Relaxed structures from a DFT study of the D023 Al3Zr(114) / 7.7 Cl atoms per nm² / D023 Al3Zr(114) junction

They can include metastable forms and reference structures, such as a clean host or a free molecule. Learned potentials proposed many of the starting structures, and made any amorphous part.

The stack (Al123Cl9Zr41), relaxed in r2SCAN under constraints:
173
Lattice="10.6865 0 0 2.9968 10.9143 0 0 0 39" pbc="T T F"
Zr 3.944 4.786 6.5
Zr 5.442 10.243 6.5
Al 5.217 0.035 6.559
Zr 7.989 0.741 6.619
Al 10.935 1.399 6.559
Al 3.1 2.083 6.564
Al 5.966 2.763 6.559
Al 8.832 3.443 6.555
Al 11.684 4.128 6.559
Al 6.716 5.492 6.559
Zr 9.487 6.198 6.619
Al 12.433 6.856 6.559
Al 4.599 7.54 6.564
Al 7.465 8.22 6.559
Al 10.331 8.901 6.555
Al 13.183 9.585 6.559
Al 9.581 0.303 8.919
Al 1.747 0.987 8.924
Zr 4.693 1.646 8.865
Al 7.465 2.352 8.924
Al 2.496 3.716 8.924
Al 5.348 4.4 8.929
Al 8.214 5.08 8.924
Al 11.08 5.761 8.919
Al 3.245 6.445 8.924
Zr 6.191 7.103 8.865
Al 8.963 7.809 8.924
Al 3.994 9.173 8.924
Al 6.846 9.857 8.929
Al 9.712 10.538 8.924
Zr 10.237 3.058 8.983
Zr 11.735 8.515 8.983
Zr 6.959 3.957 11.207
Zr 8.462 9.407 11.21
Al 3.253 0.573 11.275
Al 6.09 1.26 11.295
Al 8.988 1.938 11.292
Al 1.16 2.618 11.273
Al 3.995 3.305 11.28
Al 9.741 4.663 11.291
Al 4.748 6.039 11.285
Al 7.601 6.712 11.284
Al 10.492 7.39 11.287
Al 2.661 8.073 11.286
Al 5.487 8.755 11.268
Al 11.233 10.121 11.291
Zr 1.818 5.373 11.386
Zr 3.299 10.833 11.395
Al 4.73 0.163 13.604
Zr 7.714 0.819 13.597
Al 5.488 2.903 13.603
Al 8.428 3.553 13.609
Al 6.233 5.592 13.594
Zr 9.221 6.285 13.602
Al 6.967 8.384 13.551
Al 9.904 9.026 13.613
Al 10.488 1.505 13.721
Zr 2.576 2.225 13.722
Al 11.244 4.226 13.681
Al 3.421 4.935 13.741
Al 12.004 6.977 13.673
Al 12.754 9.718 13.695
Al 4.871 10.39 13.684
Zr 4.069 7.684 13.791
Al 7.01 2.53 15.796
Al 7.757 5.153 15.82
Al 8.483 8.008 15.844
Al 5.952 7.17 15.912
Zr 11.443 8.578 15.918
Al 9.243 10.642 15.853
Al 4.255 1.748 15.979
Zr 9.938 3.11 16.029
Al 10.814 5.787 16.005
Zr 6.317 10.013 16.049
Al 1.318 1.106 16.072
Al 2.082 3.847 16.122
Al 2.767 6.558 16.188
Al 3.523 9.31 16.223
Al 9.152 0.372 16.273
Zr 4.867 4.504 16.267
Cl 9.819 7.557 17.78
Cl 4.223 6.332 18.106
Al 1.985 2.46 18.435
Cl 9.168 3.628 18.506
Cl 6.768 9.508 18.531
Al 4.637 10.653 18.571
Cl 5.634 3.4 18.692
Al 10.126 1.534 18.776
Cl 9.773 10.897 18.838
Zr 4.531 1.068 18.909
Cl 12.729 8.528 19.346
Cl 12.059 5.476 19.41
Cl 7.16 6.607 19.508
Zr 1.431 1.281 21.061
Al 9.287 0.647 21.24
Zr 2.91 6.734 21.188
Al 10.052 3.336 21.325
Al 10.748 6.05 21.302
Al 11.517 8.816 21.28
Al 7.337 2.656 21.418
Al 2.505 3.899 21.404
Al 8.95 8.081 21.402
Al 4.072 9.393 21.386
Al 6.702 10.228 21.448
Zr 9.508 10.861 21.448
Al 5.799 7.327 21.486
Al 4.395 1.931 21.604
Al 5.095 4.706 21.579
Zr 8.033 5.353 21.564
Al 10.686 1.694 23.635
Zr 11.378 4.445 23.646
Al 12.165 7.162 23.638
Zr 12.882 9.899 23.584
Al 7.862 1.022 23.724
Al 5.107 10.587 23.74
Al 4.981 0.326 23.796
Al 2.829 2.369 23.793
Al 8.607 3.721 23.778
Al 3.584 5.129 23.817
Al 6.467 5.784 23.807
Al 9.35 6.46 23.771
Al 4.319 7.825 23.805
Zr 7.303 8.481 23.756
Al 10.092 9.225 23.755
Zr 5.801 3.045 23.862
Zr 9.111 2.121 26.03
Zr 10.606 7.593 26.027
Al 0.602 0.058 26.098
Al 6.344 1.415 26.118
Al 1.349 2.788 26.119
Al 4.2 3.481 26.128
Al 7.096 4.154 26.13
Al 9.961 4.829 26.133
Al 2.097 5.525 26.117
Al 7.836 6.889 26.116
Al 2.849 8.26 26.109
Al 5.703 8.937 26.1
Al 8.583 9.609 26.101
Al 11.464 10.288 26.111
Zr 3.551 0.72 26.171
Zr 5.06 6.188 26.194
Zr 8.342 5.277 28.418
Zr 9.84 10.735 28.418
Al 9.789 0.478 28.478
Al 1.955 1.163 28.473
Al 4.821 1.843 28.478
Al 7.687 2.523 28.482
Al 10.539 3.207 28.478
Zr 2.798 3.865 28.537
Al 5.57 4.571 28.478
Al 11.288 5.936 28.478
Al 3.453 6.62 28.473
Al 6.319 7.3 28.478
Al 9.185 7.98 28.482
Al 12.037 8.664 28.478
Zr 4.296 9.322 28.537
Al 7.068 10.029 28.478
Al 5.439 0.206 30.847
Al 8.291 0.89 30.842
Al 3.322 2.254 30.842
Zr 6.094 2.96 30.783
Al 9.04 3.619 30.842
Al 1.206 4.303 30.838
Al 4.072 4.983 30.842
Al 6.937 5.663 30.847
Al 9.789 6.347 30.842
Al 4.821 7.711 30.842
Zr 7.593 8.417 30.783
Al 10.539 9.076 30.842
Al 2.704 9.76 30.838
Al 5.57 10.44 30.842
Zr 0.55 1.548 30.902
Zr 2.049 7.005 30.902

The stack (Al120Cl9Zr40), relaxed in r2SCAN under constraints:
169
Lattice="10.6865 0 0 2.9968 10.9143 0 0 0 39" pbc="T T F"
Zr 3.944 4.786 6.5
Zr 5.442 10.243 6.5
Al 5.217 0.035 6.559
Zr 7.989 0.741 6.619
Al 10.935 1.399 6.559
Al 3.1 2.083 6.564
Al 5.966 2.763 6.559
Al 8.832 3.443 6.555
Al 11.684 4.128 6.559
Al 6.716 5.492 6.559
Zr 9.487 6.198 6.619
Al 12.433 6.856 6.559
Al 4.599 7.54 6.564
Al 7.465 8.22 6.559
Al 10.331 8.901 6.555
Al 13.183 9.585 6.559
Al 9.581 0.303 8.919
Al 1.747 0.987 8.924
Zr 4.693 1.646 8.865
Al 7.465 2.352 8.924
Al 2.496 3.716 8.924
Al 5.348 4.4 8.929
Al 8.214 5.08 8.924
Al 11.08 5.761 8.919
Al 3.245 6.445 8.924
Zr 6.191 7.103 8.865
Al 8.963 7.809 8.924
Al 3.994 9.173 8.924
Al 6.846 9.857 8.929
Al 9.712 10.538 8.924
Zr 10.237 3.058 8.983
Zr 11.735 8.515 8.983
Zr 6.955 3.961 11.198
Zr 8.462 9.411 11.223
Al 3.239 0.58 11.276
Al 6.091 1.259 11.293
Al 8.984 1.931 11.287
Al 1.152 2.617 11.281
Al 3.988 3.3 11.276
Al 9.737 4.665 11.285
Al 4.739 6.038 11.281
Al 7.584 6.723 11.289
Al 10.493 7.4 11.302
Al 2.638 8.078 11.307
Al 5.479 8.763 11.28
Al 11.233 10.109 11.306
Zr 1.806 5.375 11.373
Zr 3.298 10.827 11.373
Al 4.697 0.17 13.583
Zr 7.707 0.816 13.591
Al 5.479 2.908 13.601
Al 8.4 3.562 13.586
Al 6.231 5.598 13.589
Zr 9.205 6.284 13.579
Al 6.966 8.382 13.572
Al 10.501 1.517 13.678
Zr 2.566 2.224 13.738
Al 11.253 4.244 13.68
Al 3.371 4.928 13.695
Al 11.983 6.982 13.71
Al 9.929 9.016 13.669
Al 12.733 9.704 13.724
Al 4.85 10.408 13.709
Zr 4.058 7.681 13.8
Al 6.997 2.528 15.82
Al 7.766 5.157 15.814
Al 8.484 7.995 15.847
Al 9.187 10.66 15.847
Al 5.95 7.176 15.918
Al 9.275 0.432 16.037
Al 4.347 1.766 16.011
Zr 9.903 3.137 15.956
Al 10.73 5.785 16.031
Zr 4.855 4.559 16.147
Al 2.742 6.445 16.066
Al 3.589 9.397 16.11
Zr 6.365 9.996 16.132
Al 1.266 1.102 16.201
Al 2.024 3.839 16.201
Zr 11.487 8.569 16.165
Cl 9.744 7.316 17.817
Cl 10.687 10.526 17.809
Cl 9.408 3.254 18.577
Cl 5.075 5.071 18.639
Cl 12.858 8.119 18.598
Cl 6.944 9.765 18.615
Cl 0.932 0.866 19.188
Cl 1.805 4.02 19.219
Cl 6.377 2.232 19.492
Zr 10.757 2.798 20.907
Al 2.192 0.719 21.113
Al 2.939 3.456 21.143
Zr 12.304 8.233 21.143
Al 4.819 1.43 21.186
Zr 5.705 4.192 21.215
Al 3.709 6.271 21.247
Al 6.495 6.906 21.193
Al 4.45 8.839 21.21
Zr 7.199 9.616 21.302
Al 9.641 0.148 21.358
Al 7.916 2.179 21.414
Al 8.541 4.842 21.364
Al 11.102 5.644 21.378
Al 9.324 7.633 21.382
Al 10.071 10.241 21.408
Al 1.537 2.383 23.449
Zr 2.358 5.095 23.485
Zr 3.857 10.545 23.486
Al 3.639 0.309 23.599
Al 4.4 3.084 23.563
Al 7.227 3.768 23.636
Al 10.107 4.39 23.643
Al 5.151 5.805 23.58
Al 3.046 7.839 23.593
Al 5.886 8.507 23.59
Zr 6.415 1.055 23.659
Al 9.41 1.706 23.697
Zr 7.942 6.495 23.738
Al 10.873 7.187 23.681
Al 8.737 9.209 23.669
Al 11.612 9.864 23.677
Zr 3.118 1.951 25.857
Zr 4.63 7.398 25.902
Al 8.02 0.599 25.982
Al 10.885 1.279 25.977
Al 5.883 2.658 25.966
Zr 8.664 3.352 26.045
Al 11.63 4.008 25.962
Al 3.779 4.699 25.977
Al 6.633 5.373 25.979
Al 9.539 6.049 25.989
Al 12.378 6.737 25.987
Al 7.386 8.115 25.984
Al 13.128 9.474 25.989
Al 5.278 10.159 25.979
Al 8.134 10.844 25.973
Zr 10.166 8.812 26.063
Al 1.689 0.869 28.342
Al 4.541 1.554 28.347
Al 7.407 2.234 28.342
Al 10.273 2.914 28.338
Al 2.439 3.598 28.342
Zr 5.385 4.256 28.283
Al 8.156 4.962 28.342
Al 3.188 6.327 28.342
Al 6.04 7.011 28.347
Al 8.906 7.691 28.342
Al 11.771 8.371 28.338
Al 3.937 9.055 28.342
Zr 6.883 9.713 28.283
Al 9.655 10.419 28.342
Zr 9.43 0.211 28.402
Zr 10.928 5.668 28.402
Zr 6.134 1.116 30.648
Zr 7.632 6.573 30.648
Al 3.188 0.458 30.707
Al 8.906 1.822 30.707
Al 3.937 3.187 30.707
Al 6.789 3.871 30.712
Al 9.655 4.551 30.707
Al 1.834 5.231 30.702
Al 4.686 5.915 30.707
Al 10.404 7.279 30.707
Al 5.435 8.644 30.707
Al 8.287 9.328 30.712
Al 11.153 10.008 30.707
Al 3.333 10.688 30.702
Zr 0.991 2.528 30.766
Zr 2.489 7.986 30.766

One of the parted halves (Al63Cl6Zr21), relaxed in r2SCAN with the first 32 atoms held:
90
Lattice="10.6865 0 0 2.9968 10.9143 0 0 0 39" pbc="T T F"
Zr 3.944 4.786 6.5
Zr 5.442 10.243 6.5
Al 5.217 0.035 6.559
Zr 7.989 0.741 6.619
Al 10.935 1.399 6.559
Al 3.1 2.083 6.564
Al 5.966 2.763 6.559
Al 8.832 3.443 6.555
Al 11.684 4.128 6.559
Al 6.716 5.492 6.559
Zr 9.487 6.198 6.619
Al 12.433 6.856 6.559
Al 4.599 7.54 6.564
Al 7.465 8.22 6.559
Al 10.331 8.901 6.555
Al 13.183 9.585 6.559
Al 9.581 0.303 8.919
Al 1.747 0.987 8.924
Zr 4.693 1.646 8.865
Al 7.465 2.352 8.924
Al 2.496 3.716 8.924
Al 5.348 4.4 8.929
Al 8.214 5.08 8.924
Al 11.08 5.761 8.919
Al 3.245 6.445 8.924
Zr 6.191 7.103 8.865
Al 8.963 7.809 8.924
Al 3.994 9.173 8.924
Al 6.846 9.857 8.929
Al 9.712 10.538 8.924
Zr 10.237 3.058 8.983
Zr 11.735 8.515 8.983
Zr 6.958 3.955 11.206
Zr 8.465 9.412 11.222
Al 3.25 0.567 11.278
Al 6.084 1.26 11.3
Al 8.986 1.932 11.292
Al 1.151 2.616 11.257
Al 3.999 3.308 11.279
Al 9.719 4.67 11.282
Al 4.751 6.035 11.28
Al 7.571 6.724 11.305
Al 10.486 7.399 11.302
Al 2.663 8.076 11.279
Al 5.495 8.763 11.293
Al 11.239 10.113 11.296
Zr 1.801 5.379 11.388
Zr 3.304 10.827 11.386
Al 4.738 0.148 13.643
Zr 7.707 0.811 13.563
Al 5.498 2.901 13.643
Al 8.352 3.562 13.636
Al 6.218 5.618 13.632
Zr 9.2 6.267 13.572
Al 6.982 8.361 13.646
Al 10.484 1.498 13.705
Zr 2.537 2.247 13.657
Al 11.213 4.247 13.658
Al 3.408 4.96 13.687
Al 12.013 6.971 13.737
Zr 4.088 7.693 13.716
Al 9.879 9.026 13.667
Al 12.758 9.709 13.736
Al 4.875 10.402 13.742
Al 4.097 1.816 15.904
Al 7.001 2.428 15.948
Al 7.723 5.159 15.862
Al 8.539 7.96 15.911
Al 9.282 10.732 15.941
Zr 9.93 3.143 15.969
Al 2.039 3.937 15.989
Al 9.236 0.407 16.094
Al 1.29 1.089 16.133
Al 10.703 5.872 16.057
Al 5.804 7.217 16.13
Zr 11.448 8.603 16.051
Zr 4.842 4.484 16.164
Al 2.865 6.589 16.18
Al 3.614 9.318 16.214
Zr 6.398 10.041 16.205
Zr 5.302 1.357 18.341
Al 2.935 2.912 18.251
Al 11.442 4.453 18.359
Al 10.397 6.878 18.46
Cl 9.721 3.05 18.639
Cl 5.109 4.064 18.776
Cl 11.463 8.756 18.792
Cl 6.961 10.193 18.754
Cl 8.517 6.839 19.442
Cl 6.958 1.189 20.026

One of the parted halves (Al60Cl3Zr20), relaxed in r2SCAN with the first 32 atoms held:
83
Lattice="10.6865 0 0 2.9968 10.9143 0 0 0 39" pbc="T T F"
Zr 7.479 1.495 28.599
Zr 8.978 6.952 28.599
Zr 1.936 0.083 28.718
Al 4.708 0.789 28.659
Al 10.425 2.153 28.659
Al 2.591 2.837 28.654
Al 5.457 3.517 28.659
Al 8.323 4.197 28.664
Al 11.175 4.881 28.659
Zr 3.434 5.54 28.718
Al 6.206 6.246 28.659
Al 11.924 7.61 28.659
Al 4.089 8.294 28.654
Al 6.955 8.974 28.659
Al 9.821 9.655 28.664
Al 12.673 10.339 28.659
Al 0.343 0.52 31.019
Al 3.209 1.2 31.024
Al 6.075 1.88 31.028
Al 8.927 2.564 31.024
Al 3.958 3.929 31.024
Zr 6.73 4.635 30.964
Al 9.676 5.293 31.024
Al 1.842 5.977 31.019
Al 4.708 6.657 31.024
Al 7.573 7.337 31.028
Al 10.425 8.021 31.024
Al 5.457 9.386 31.024
Zr 8.229 10.092 30.964
Al 11.175 10.75 31.024
Zr 1.186 3.223 31.083
Zr 2.685 8.68 31.083
Cl 1.32 4.315 19.408
Cl 2.233 7.7 19.391
Cl 7.063 3.223 19.537
Al 10.64 5.005 21.298
Al 11.401 7.807 21.313
Al 8.001 4.372 21.384
Al 9.425 9.793 21.398
Al 10.001 2.255 21.526
Zr 2.072 3.009 21.496
Zr 3.537 8.428 21.467
Al 12.201 10.515 21.464
Al 1.578 0.185 21.577
Zr 7.175 1.608 21.618
Al 4.27 0.922 21.671
Al 5.843 6.428 21.654
Zr 8.682 7.068 21.7
Al 6.495 9.064 21.691
Al 4.924 3.528 21.8
Al 3.332 5.589 21.756
Zr 12.004 6.121 23.741
Zr 10.514 0.663 23.904
Al 8.495 2.692 23.866
Al 11.31 3.377 23.873
Al 9.231 5.43 23.897
Al 9.983 8.154 23.895
Al 12.807 8.834 23.86
Al 10.735 10.862 23.88
Al 2.753 1.337 23.968
Al 5.643 1.976 23.975
Al 3.462 4.027 24.036
Zr 6.45 4.696 23.958
Al 4.266 6.828 23.988
Al 7.109 7.47 23.967
Al 4.984 9.514 23.967
Zr 7.948 10.169 24.013
Zr 9.732 3.812 26.194
Zr 11.232 9.259 26.192
Al 6.227 0.367 26.299
Al 9.079 1.053 26.314
Al 1.239 1.743 26.301
Al 6.976 3.104 26.29
Al 1.985 4.481 26.305
Al 4.838 5.154 26.291
Al 7.722 5.828 26.286
Al 10.592 6.507 26.28
Al 2.735 7.191 26.292
Al 8.472 8.556 26.297
Al 3.487 9.93 26.298
Al 6.325 10.616 26.285
Zr 4.208 2.399 26.382
Zr 5.698 7.849 26.371

One of the parted halves (Al60Cl3Zr20), relaxed in r2SCAN with the first 32 atoms held:
83
Lattice="10.6865 0 0 2.9968 10.9143 0 0 0 39" pbc="T T F"
Zr 3.944 4.786 6.5
Zr 5.442 10.243 6.5
Al 5.217 0.035 6.559
Zr 7.989 0.741 6.619
Al 10.935 1.399 6.559
Al 3.1 2.083 6.564
Al 5.966 2.763 6.559
Al 8.832 3.443 6.555
Al 11.684 4.128 6.559
Al 6.716 5.492 6.559
Zr 9.487 6.198 6.619
Al 12.433 6.856 6.559
Al 4.599 7.54 6.564
Al 7.465 8.22 6.559
Al 10.331 8.901 6.555
Al 13.183 9.585 6.559
Al 9.581 0.303 8.919
Al 1.747 0.987 8.924
Zr 4.693 1.646 8.865
Al 7.465 2.352 8.924
Al 2.496 3.716 8.924
Al 5.348 4.4 8.929
Al 8.214 5.08 8.924
Al 11.08 5.761 8.919
Al 3.245 6.445 8.924
Zr 6.191 7.103 8.865
Al 8.963 7.809 8.924
Al 3.994 9.173 8.924
Al 6.846 9.857 8.929
Al 9.712 10.538 8.924
Zr 10.237 3.058 8.983
Zr 11.735 8.515 8.983
Zr 6.963 3.96 11.204
Zr 8.459 9.411 11.209
Al 3.25 0.572 11.284
Al 6.091 1.262 11.308
Al 8.98 1.931 11.292
Al 1.15 2.619 11.267
Al 3.986 3.303 11.268
Al 9.736 4.666 11.286
Al 4.747 6.041 11.291
Al 7.594 6.718 11.278
Al 10.484 7.394 11.287
Al 2.668 8.072 11.301
Al 5.492 8.752 11.289
Al 11.23 10.124 11.296
Zr 1.808 5.381 11.387
Zr 3.3 10.829 11.394
Al 4.756 0.168 13.63
Zr 7.728 0.831 13.631
Al 5.457 2.902 13.566
Al 8.397 3.57 13.618
Al 6.253 5.561 13.584
Zr 9.197 6.275 13.563
Al 7.026 8.395 13.577
Al 9.875 9.034 13.615
Al 10.504 1.506 13.721
Zr 2.574 2.227 13.67
Al 11.242 4.257 13.702
Al 3.367 4.947 13.717
Al 11.984 6.967 13.689
Al 12.736 9.687 13.682
Al 4.892 10.394 13.72
Zr 4.085 7.683 13.845
Al 6.897 2.567 15.782
Al 6.131 7.114 15.797
Al 7.826 5.112 15.928
Al 8.613 7.988 15.907
Zr 11.434 8.574 15.88
Al 9.26 10.63 15.91
Al 4.268 1.743 16.04
Zr 9.915 3.099 15.967
Al 1.34 1.117 16.066
Al 2.001 3.808 16.111
Zr 4.797 4.569 16.093
Zr 6.318 9.966 16.116
Al 9.22 0.31 16.211
Al 10.683 5.839 16.173
Al 2.696 6.54 16.269
Al 3.482 9.333 16.288
Cl 9.01 1.773 18.049
Cl 4.074 5.868 18.175
Cl 5.013 9.228 18.187

One of the parted halves (Al63Cl6Zr21), relaxed in r2SCAN with the first 32 atoms held:
90
Lattice="10.6865 0 0 2.9968 10.9143 0 0 0 39" pbc="T T F"
Zr 7.479 1.495 28.599
Zr 8.978 6.952 28.599
Zr 1.936 0.083 28.718
Al 4.708 0.789 28.659
Al 10.425 2.153 28.659
Al 2.591 2.837 28.654
Al 5.457 3.517 28.659
Al 8.323 4.197 28.664
Al 11.175 4.881 28.659
Zr 3.434 5.54 28.718
Al 6.206 6.246 28.659
Al 11.924 7.61 28.659
Al 4.089 8.294 28.654
Al 6.955 8.974 28.659
Al 9.821 9.655 28.664
Al 12.673 10.339 28.659
Al 0.343 0.52 31.019
Al 3.209 1.2 31.024
Al 6.075 1.88 31.028
Al 8.927 2.564 31.024
Al 3.958 3.929 31.024
Zr 6.73 4.635 30.964
Al 9.676 5.293 31.024
Al 1.842 5.977 31.019
Al 4.708 6.657 31.024
Al 7.573 7.337 31.028
Al 10.425 8.021 31.024
Al 5.457 9.386 31.024
Zr 8.229 10.092 30.964
Al 11.175 10.75 31.024
Zr 1.186 3.223 31.083
Zr 2.685 8.68 31.083
Cl 10.655 1.794 17.563
Cl 4.337 4.251 17.877
Cl 3.123 0.53 18.057
Cl 3.635 8.397 18.692
Cl 6.927 1.663 18.83
Al 1.351 1.74 19.169
Zr 4.569 2.167 19.275
Al 2.424 4.453 19.266
Al 2.096 6.958 19.38
Cl 7.476 5.744 19.651
Al 9.971 2.287 21.365
Al 10.76 4.972 21.422
Al 11.421 7.812 21.424
Zr 3.558 8.431 21.445
Al 12.229 10.488 21.386
Al 1.491 0.163 21.478
Zr 7.106 1.575 21.5
Zr 2.107 2.929 21.531
Al 8.034 4.238 21.477
Al 9.38 9.717 21.452
Al 3.122 5.648 21.634
Zr 8.668 7.011 21.63
Al 5.023 3.594 21.71
Al 6.504 9.079 21.678
Al 4.267 0.905 21.779
Al 5.715 6.471 21.757
Zr 10.505 0.678 23.85
Al 12.79 8.858 23.848
Al 10.735 10.864 23.845
Al 8.471 2.66 23.881
Al 11.278 3.387 23.863
Al 9.244 5.403 23.863
Zr 11.998 6.127 23.85
Al 9.98 8.154 23.891
Al 2.716 1.328 23.98
Al 5.644 1.998 23.956
Al 3.482 4.036 23.977
Zr 6.47 4.723 23.965
Al 4.214 6.819 24.012
Al 7.116 7.473 23.96
Al 4.969 9.503 23.951
Zr 7.95 10.155 24.038
Zr 9.727 3.819 26.195
Zr 11.233 9.267 26.189
Al 6.237 0.376 26.29
Al 9.081 1.056 26.29
Al 1.229 1.742 26.305
Al 6.977 3.1 26.282
Al 1.986 4.469 26.3
Al 4.84 5.152 26.282
Al 7.726 5.831 26.291
Al 10.595 6.509 26.31
Al 2.728 7.195 26.307
Al 8.478 8.558 26.307
Al 3.488 9.926 26.296
Al 6.33 10.612 26.294
Zr 4.206 2.393 26.372
Zr 5.702 7.85 26.384

One of the parted halves (Al60Cl4Zr20), relaxed in r2SCAN with the first 32 atoms held:
84
Lattice="10.6865 0 0 2.9968 10.9143 0 0 0 39" pbc="T T F"
Zr 3.944 4.786 6.5
Zr 5.442 10.243 6.5
Al 5.217 0.035 6.559
Zr 7.989 0.741 6.619
Al 10.935 1.399 6.559
Al 3.1 2.083 6.564
Al 5.966 2.763 6.559
Al 8.832 3.443 6.555
Al 11.684 4.128 6.559
Al 6.716 5.492 6.559
Zr 9.487 6.198 6.619
Al 12.433 6.856 6.559
Al 4.599 7.54 6.564
Al 7.465 8.22 6.559
Al 10.331 8.901 6.555
Al 13.183 9.585 6.559
Al 9.581 0.303 8.919
Al 1.747 0.987 8.924
Zr 4.693 1.646 8.865
Al 7.465 2.352 8.924
Al 2.496 3.716 8.924
Al 5.348 4.4 8.929
Al 8.214 5.08 8.924
Al 11.08 5.761 8.919
Al 3.245 6.445 8.924
Zr 6.191 7.103 8.865
Al 8.963 7.809 8.924
Al 3.994 9.173 8.924
Al 6.846 9.857 8.929
Al 9.712 10.538 8.924
Zr 10.237 3.058 8.983
Zr 11.735 8.515 8.983
Zr 6.961 3.959 11.206
Zr 8.458 9.412 11.203
Al 3.253 0.577 11.287
Al 6.096 1.261 11.303
Al 8.983 1.932 11.29
Al 1.151 2.624 11.282
Al 3.985 3.299 11.268
Al 9.736 4.666 11.288
Al 4.743 6.032 11.284
Al 7.589 6.72 11.291
Al 10.482 7.393 11.287
Al 2.652 8.079 11.296
Al 5.482 8.75 11.276
Al 11.233 10.123 11.295
Zr 1.805 5.383 11.377
Zr 3.305 10.837 11.393
Al 4.757 0.145 13.622
Zr 7.73 0.814 13.632
Al 5.469 2.901 13.566
Al 8.41 3.565 13.605
Al 6.259 5.575 13.596
Zr 9.208 6.282 13.605
Al 6.982 8.388 13.561
Al 9.891 9.029 13.603
Al 10.508 1.506 13.714
Zr 2.579 2.246 13.721
Al 11.246 4.256 13.693
Al 3.386 4.952 13.704
Al 11.992 6.96 13.696
Al 12.737 9.693 13.687
Al 4.883 10.414 13.71
Zr 4.079 7.695 13.794
Al 6.937 2.548 15.779
Al 8.469 8.026 15.8
Al 7.81 5.119 15.913
Al 6.004 7.101 15.861
Zr 11.395 8.545 15.924
Al 9.256 10.615 15.932
Al 4.343 1.674 15.981
Zr 9.894 3.077 15.952
Al 1.322 1.098 16.101
Al 2.726 6.511 16.067
Zr 6.296 9.947 16.079
Al 9.199 0.282 16.231
Al 1.945 3.87 16.162
Zr 4.821 4.518 16.213
Al 10.655 5.767 16.186
Al 3.455 9.292 16.298
Cl 8.955 1.777 18.041
Cl 10.436 7.231 18.029
Cl 4.982 9.052 18.138
Cl 4.843 4.56 18.593

One of the parted halves (Al63Cl5Zr21), relaxed in r2SCAN with the first 32 atoms held:
89
Lattice="10.6865 0 0 2.9968 10.9143 0 0 0 39" pbc="T T F"
Zr 7.479 1.495 28.599
Zr 8.978 6.952 28.599
Zr 1.936 0.083 28.718
Al 4.708 0.789 28.659
Al 10.425 2.153 28.659
Al 2.591 2.837 28.654
Al 5.457 3.517 28.659
Al 8.323 4.197 28.664
Al 11.175 4.881 28.659
Zr 3.434 5.54 28.718
Al 6.206 6.246 28.659
Al 11.924 7.61 28.659
Al 4.089 8.294 28.654
Al 6.955 8.974 28.659
Al 9.821 9.655 28.664
Al 12.673 10.339 28.659
Al 0.343 0.52 31.019
Al 3.209 1.2 31.024
Al 6.075 1.88 31.028
Al 8.927 2.564 31.024
Al 3.958 3.929 31.024
Zr 6.73 4.635 30.964
Al 9.676 5.293 31.024
Al 1.842 5.977 31.019
Al 4.708 6.657 31.024
Al 7.573 7.337 31.028
Al 10.425 8.021 31.024
Al 5.457 9.386 31.024
Zr 8.229 10.092 30.964
Al 11.175 10.75 31.024
Zr 1.186 3.223 31.083
Zr 2.685 8.68 31.083
Cl 10.653 1.796 17.55
Cl 4.35 4.249 17.875
Cl 3.115 0.525 18.057
Cl 3.68 8.397 18.688
Cl 6.908 1.641 18.814
Al 1.336 1.75 19.167
Zr 4.552 2.166 19.279
Al 2.437 4.462 19.267
Al 2.131 6.964 19.382
Al 9.959 2.292 21.375
Al 10.722 4.991 21.372
Al 11.435 7.833 21.405
Zr 3.581 8.434 21.425
Al 12.241 10.501 21.376
Al 1.505 0.167 21.482
Zr 7.107 1.603 21.48
Zr 2.089 2.94 21.524
Al 7.983 4.34 21.45
Al 9.413 9.736 21.466
Al 3.188 5.643 21.633
Al 5.024 3.591 21.715
Al 5.848 6.393 21.676
Zr 8.679 7.038 21.706
Al 6.527 9.065 21.692
Al 4.27 0.908 21.783
Zr 12.009 6.128 23.825
Al 12.795 8.854 23.831
Al 10.738 10.873 23.834
Zr 10.508 0.675 23.851
Al 8.477 2.686 23.85
Al 11.276 3.388 23.858
Al 9.241 5.398 23.878
Al 9.985 8.153 23.891
Al 2.713 1.326 23.976
Al 5.645 1.999 23.955
Al 3.475 4.034 23.979
Zr 6.457 4.711 24.02
Al 4.248 6.813 23.967
Al 7.092 7.467 23.967
Al 4.967 9.507 23.951
Zr 7.952 10.161 24.045
Zr 9.729 3.815 26.195
Zr 11.231 9.264 26.185
Al 6.237 0.375 26.29
Al 9.084 1.054 26.291
Al 1.228 1.745 26.3
Al 6.979 3.098 26.288
Al 1.985 4.47 26.294
Al 4.834 5.155 26.29
Al 7.727 5.83 26.298
Al 10.608 6.505 26.308
Al 2.736 7.198 26.289
Al 8.477 8.56 26.309
Al 3.485 9.924 26.29
Al 6.326 10.615 26.294
Zr 4.206 2.394 26.373
Zr 5.7 7.854 26.381
